Relaxed structures: Fm-3m PbTe(100) on Fm-3m NdN(100)

5 cells of PbTe(100) on 8 of NdN(100), with [031] along [001]; the film is strained by +0.0% and +0.0% in the plane and +0.2% along its normal. The learned potential PET-MAD placed the film on the substrate, for up to three pairs of terminations. DFT then relaxed up to 6 Å on each side of the interface, with the rest of the substrate held and the rest of the film rigid, and the same atoms of each slab alone.

The interface (72 N, 72 Nd, 35 Pb and 35 Te atoms), relaxed in r2SCAN+rVV10:
214
Lattice="7.2753 7.2753 0 -7.2753 7.2753 0 0 0 57.6" pbc="T T F"
Nd 0.001 0.001 7.037
Nd -3.636 3.639 7.037
Nd 0.001 3.639 7.037
Nd 3.639 3.639 7.037
Nd -3.636 7.277 7.037
Nd 0.001 7.277 7.037
Nd 3.639 7.277 7.037
Nd 0.002 10.914 7.037
N -1.821 5.45 7.155
N 1.816 5.45 7.155
N -5.459 9.088 7.155
N -1.821 9.088 7.155
N 1.816 9.088 7.155
N 5.454 9.088 7.155
N -1.821 12.726 7.155
N 1.816 12.726 7.155
N -0.002 0.002 9.531
N -3.639 3.64 9.531
N -0.002 3.64 9.531
N 3.636 3.64 9.531
N -3.639 7.277 9.531
N -0.002 7.277 9.531
N 3.636 7.278 9.531
N -0.001 10.915 9.531
Nd -1.817 1.819 9.633
Nd -5.455 5.456 9.633
Nd -1.817 5.456 9.633
Nd 1.82 5.456 9.633
Nd -5.455 9.094 9.633
Nd -1.817 9.094 9.633
Nd 1.82 9.094 9.633
Nd -1.817 12.732 9.633
Nd 0 0 12.293
N -1.819 1.819 12.293
N 1.819 1.819 12.293
Nd -3.638 3.638 12.293
Nd 0 3.638 12.293
Nd 3.638 3.638 12.293
N -5.457 5.457 12.293
N -1.819 5.457 12.293
N 1.819 5.457 12.293
N 5.457 5.457 12.293
Nd -3.638 7.275 12.293
Nd 0 7.275 12.293
Nd 3.638 7.275 12.293
N -1.819 9.094 12.293
N 1.819 9.094 12.293
Nd 0 10.913 12.293
N 0 0 14.866
Nd -1.819 1.819 14.866
Nd 1.819 1.819 14.866
N -3.638 3.638 14.866
N 0 3.638 14.866
N 3.638 3.638 14.866
Nd -5.457 5.457 14.866
Nd -1.819 5.457 14.866
Nd 1.819 5.457 14.866
Nd 5.457 5.457 14.866
N -3.638 7.275 14.866
N 0 7.275 14.866
N 3.638 7.275 14.866
Nd -1.819 9.094 14.866
Nd 1.819 9.094 14.866
N 0 10.913 14.866
Nd 0 0 17.438
N -1.819 1.819 17.438
N 1.819 1.819 17.438
Nd -3.638 3.638 17.438
Nd 0 3.638 17.438
Nd 3.638 3.638 17.438
N -5.457 5.457 17.438
N -1.819 5.457 17.438
N 1.819 5.457 17.438
N 5.457 5.457 17.438
Nd -3.638 7.275 17.438
Nd 0 7.275 17.438
Nd 3.638 7.275 17.438
N -1.819 9.094 17.438
N 1.819 9.094 17.438
Nd 0 10.913 17.438
N 0 0 20.01
Nd -1.819 1.819 20.01
Nd 1.819 1.819 20.01
N -3.638 3.638 20.01
N 0 3.638 20.01
N 3.638 3.638 20.01
Nd -5.457 5.457 20.01
Nd -1.819 5.457 20.01
Nd 1.819 5.457 20.01
Nd 5.457 5.457 20.01
N -3.638 7.275 20.01
N 0 7.275 20.01
N 3.638 7.275 20.01
Nd -1.819 9.094 20.01
Nd 1.819 9.094 20.01
N 0 10.913 20.01
Nd 0 0 22.582
N -1.819 1.819 22.582
N 1.819 1.819 22.582
Nd -3.638 3.638 22.582
Nd 0 3.638 22.582
Nd 3.638 3.638 22.582
N -5.457 5.457 22.582
N -1.819 5.457 22.582
N 1.819 5.457 22.582
N 5.457 5.457 22.582
Nd -3.638 7.275 22.582
Nd 0 7.275 22.582
Nd 3.638 7.275 22.582
N -1.819 9.094 22.582
N 1.819 9.094 22.582
Nd 0 10.913 22.582
Nd 1.817 9.093 25.125
N 0.011 0.025 25.23
Nd -1.81 1.82 25.172
Nd 1.818 1.819 25.193
N 0.025 3.627 25.231
N -3.647 3.661 25.186
Nd 1.82 5.447 25.175
Nd -5.459 5.466 25.17
Nd -1.818 5.457 25.152
Nd 5.455 5.456 25.152
N -3.663 7.289 25.23
N 0.01 7.254 25.189
N 3.66 7.284 25.188
Nd -1.829 9.091 25.174
N -3.651 10.888 25.231
N -0.022 10.902 25.187
N -1.821 5.46 27.542
N 1.825 9.093 27.474
N -1.814 12.726 27.543
N -1.864 1.946 27.563
N 1.944 5.503 27.571
N -1.777 8.972 27.569
N 1.694 12.69 27.561
Nd -0.105 3.676 27.728
Nd 3.677 3.736 27.73
Nd -3.541 7.234 27.728
Nd 0.057 7.271 27.672
Nd 3.643 7.336 27.668
Nd -0.003 10.855 27.665
Nd 3.576 10.918 27.661
Nd -0.04 14.448 27.726
N 1.815 1.821 27.946
Pb 1.792 1.821 30.289
Te 1.76 9.101 30.842
Te 0.276 4.765 30.929
Te -4.016 6.16 30.927
Te 6.101 7.609 30.919
Te -2.569 10.592 30.936
Pb -2.486 3.201 31.041
Pb 3.136 6.083 31.031
Pb -1.243 7.724 31.033
Pb 0.383 12.117 31.042
Pb 1.762 9.098 34.001
Te -2.598 3.274 34.116
Pb 0.338 4.672 34.129
Te 3.216 6.19 34.117
Pb -4.077 6.255 34.125
Te -1.145 7.649 34.119
Pb 6.194 7.669 34.121
Pb -2.664 10.53 34.133
Te 0.317 12.012 34.118
Te 1.768 1.824 34.188
Pb 1.762 1.826 37.41
Pb -2.604 3.281 37.41
Te 0.307 4.736 37.41
Te -4.059 6.191 37.41
Pb 3.217 6.191 37.41
Pb -1.149 7.646 37.41
Te 6.127 7.646 37.41
Te 1.761 9.101 37.41
Te -2.604 10.556 37.41
Pb 0.307 12.011 37.41
Te 1.762 1.826 40.672
Te -2.604 3.281 40.672
Pb 0.307 4.736 40.672
Pb -4.059 6.191 40.672
Te 3.217 6.191 40.672
Te -1.149 7.646 40.672
Pb 6.127 7.646 40.672
Pb 1.761 9.101 40.672
Pb -2.604 10.556 40.672
Te 0.307 12.011 40.672
Pb 1.762 1.826 43.933
Pb -2.604 3.281 43.933
Te 0.307 4.736 43.933
Te -4.059 6.191 43.933
Pb 3.217 6.191 43.933
Pb -1.149 7.646 43.933
Te 6.127 7.646 43.933
Te 1.761 9.101 43.933
Te -2.604 10.556 43.933
Pb 0.307 12.011 43.933
Te 1.76 1.817 47.224
Te -2.605 3.272 47.224
Te 3.215 6.183 47.224
Te -1.15 7.638 47.224
Te 0.305 12.003 47.224
Pb 0.309 4.733 47.323
Pb -4.056 6.189 47.323
Pb 6.13 7.643 47.323
Pb 1.765 9.099 47.323
Pb -2.601 10.554 47.323
Pb 1.754 1.842 50.295
Pb -2.611 3.297 50.295
Pb 3.209 6.207 50.295
Pb -1.156 7.662 50.295
Pb 0.299 12.027 50.295
Te 0.301 4.734 50.445
Te -4.064 6.189 50.445
Te 6.121 7.644 50.445
Te 1.756 9.099 50.445
Te -2.609 10.554 50.445

The strained slab of Fm-3m PbTe(100) alone (35 Pb and 35 Te atoms), relaxed in r2SCAN+rVV10:
70
Lattice="7.2753 7.2753 0 -7.2753 7.2753 0 0 0 33.6" pbc="T T F"
Te 0.294 4.726 7.028
Te -4.071 6.181 7.028
Te 6.114 7.636 7.028
Te 1.749 9.091 7.028
Te -2.616 10.546 7.028
Pb 1.746 1.83 7.178
Pb -2.62 3.285 7.178
Pb 3.201 6.195 7.178
Pb -1.165 7.65 7.178
Pb 0.29 12.015 7.178
Te 1.753 1.811 10.25
Te -2.612 3.266 10.25
Pb 0.301 4.726 10.154
Pb -4.064 6.181 10.154
Te 3.208 6.176 10.25
Te -1.157 7.631 10.25
Pb 6.122 7.636 10.154
Pb 1.756 9.091 10.154
Pb -2.609 10.546 10.154
Te 0.298 11.996 10.25
Pb 1.753 1.818 13.537
Pb -2.612 3.273 13.537
Te 0.298 4.728 13.537
Te -4.067 6.183 13.537
Pb 3.209 6.183 13.537
Pb -1.157 7.638 13.537
Te 6.119 7.638 13.537
Te 1.754 9.093 13.537
Te -2.612 10.548 13.537
Pb 0.299 12.003 13.537
Te 1.753 1.818 16.799
Te -2.612 3.273 16.799
Pb 0.298 4.728 16.799
Pb -4.067 6.183 16.799
Te 3.209 6.183 16.799
Te -1.157 7.638 16.799
Pb 6.119 7.638 16.799
Pb 1.754 9.093 16.799
Pb -2.612 10.548 16.799
Te 0.299 12.003 16.799
Pb 1.753 1.818 20.06
Pb -2.612 3.273 20.06
Te 0.298 4.728 20.06
Te -4.067 6.183 20.06
Pb 3.209 6.183 20.06
Pb -1.157 7.638 20.06
Te 6.119 7.638 20.06
Te 1.754 9.093 20.06
Te -2.612 10.548 20.06
Pb 0.299 12.003 20.06
Te 1.752 1.809 23.351
Te -2.613 3.264 23.351
Pb 0.301 4.725 23.45
Pb -4.064 6.18 23.45
Te 3.207 6.174 23.351
Te -1.158 7.629 23.351
Pb 6.122 7.635 23.45
Pb 1.757 9.09 23.45
Pb -2.609 10.545 23.45
Te 0.297 11.995 23.351
Pb 1.746 1.834 26.422
Pb -2.619 3.289 26.422
Pb 3.201 6.199 26.422
Pb -1.164 7.654 26.422
Pb 0.291 12.019 26.422
Te 0.293 4.726 26.572
Te -4.072 6.181 26.572
Te 6.113 7.636 26.572
Te 1.748 9.091 26.572
Te -2.617 10.546 26.572
